Relaxed crystal structures

EuCdBi2 (I4/mmm), relaxed in r2SCAN:
{"group": "I4/mmm", "cell": {"a": 4.632, "c": 22.44}, "sites": [["Eu", "4e", 0, 0, 0.114], ["Cd", "4d", 0, 0.5, 0.25], ["Bi", "4c", 0, 0.5, 0], ["Bi", "4e", 0, 0, 0.3395]]}

RbMnBiTe (I4/mmm), relaxed in r2SCAN:
{"group": "I4/mmm", "cell": {"a": 4.493, "c": 27.575}, "sites": [["Rb", "4e", 0, 0, 0.1153], ["Mn", "4d", 0, 0.5, 0.25], ["Bi", "4c", 0, 0.5, 0], ["Te", "4e", 0, 0, 0.3082]]}

BaAlSnBi (I4/mmm), relaxed in r2SCAN:
{"group": "I4/mmm", "cell": {"a": 4.553, "c": 24.808}, "sites": [["Ba", "4e", 0, 0, 0.1177], ["Al", "4d", 0, 0.5, 0.25], ["Bi", "4c", 0, 0.5, 0], ["Sn", "4e", 0, 0, 0.3175]]}

BaGaSnBi (I4/mmm), relaxed in r2SCAN:
{"group": "I4/mmm", "cell": {"a": 4.614, "c": 24.091}, "sites": [["Ba", "4e", 0, 0, 0.1222], ["Ga", "4d", 0, 0.5, 0.25], ["Bi", "4c", 0, 0.5, 0], ["Sn", "4e", 0, 0, 0.3176]]}

BaCdBiAs (I4/mmm), relaxed in r2SCAN:
{"group": "I4/mmm", "cell": {"a": 4.529, "c": 24.02}, "sites": [["Ba", "4e", 0, 0, 0.1193], ["Cd", "4d", 0, 0.5, 0.25], ["Bi", "4c", 0, 0.5, 0], ["As", "4e", 0, 0, 0.3191]]}

BaZnBiSb (Cmcm), no spin, relaxed in r2SCAN:
{"group": "Cmcm", "cell": {"a": 6.509, "b": 6.463, "c": 24.005}, "sites": [["Ba", "8f", 0, 0.2508, 0.1294], ["Zn", "8e", 0.2502, 0, 0], ["Bi", "8g", 0.2354, 0.5085, 0.25], ["Sb", "8f", 0, 0.2496, 0.5651]]}

BaZnBiAs (I4/mmm), no spin, relaxed in r2SCAN:
{"group": "I4/mmm", "cell": {"a": 4.444, "c": 23.253}, "sites": [["Ba", "4e", 0, 0, 0.1258], ["Zn", "4d", 0, 0.5, 0.25], ["Bi", "4c", 0, 0.5, 0], ["As", "4e", 0, 0, 0.3095]]}
